Relaxed structures from a DFT study of a free-standing 0.59 nm diameter [001] nanowire of IrSi (Pnma); 12 atoms per repeat

They can include metastable forms, forms that only their symmetry keeps from distorting, and reference structures, such as a clean host or a free molecule. Many lattices were held, and may come from another functional.

A wire (6 Ir and 6 Si atoms), relaxed in PBEsol:
12
Lattice="6.2777 0 0 0 16.5 0 0 -8.25 14.2894" pbc="T F F"
Si 3.587 4.125 4.505
Ir 5.322 2.817 5.374
Ir 5.322 5.433 5.374
Ir 1.647 4.125 5.805
Si 3.323 2.543 6.539
Si 3.323 5.707 6.539
Si 5.555 4.125 7.303
Ir 1.524 4.125 8.35
Ir 4.034 2.852 8.713
Ir 4.034 5.398 8.713
Si 6.275 2.66 9.26
Si 6.275 5.59 9.26

A wire (6 Ir and 6 Si atoms), relaxed in r2SCAN:
12
Lattice="6.2777 0 0 0 16.5 0 0 -8.25 14.2894" pbc="T F F"
Si 3.598 4.125 4.466
Ir 5.338 2.835 5.362
Ir 5.338 5.415 5.362
Ir 1.692 4.125 5.797
Si 3.341 2.542 6.525
Si 3.341 5.708 6.525
Si 5.556 4.125 7.322
Ir 1.469 4.125 8.369
Ir 4.022 2.854 8.715
Ir 4.022 5.396 8.715
Si 6.253 2.656 9.289
Si 6.253 5.593 9.289

A wire (6 Ir and 6 Si atoms, net moment 1 μB), relaxed in r2SCAN:
12
Lattice="6.2777 0 0 0 16.5 0 0 -8.25 14.2894" pbc="T F F"
Si 3.676 4.125 4.563
Ir 5.35 2.765 5.388
Ir 5.35 5.486 5.388
Ir 1.725 4.125 5.826
Si 3.352 2.473 6.529
Si 3.352 5.778 6.53
Si 5.506 4.125 7.286
Ir 1.455 4.125 8.343
Ir 3.998 2.846 8.716
Ir 3.998 5.404 8.717
Si 6.229 2.627 9.225
Si 6.229 5.622 9.225
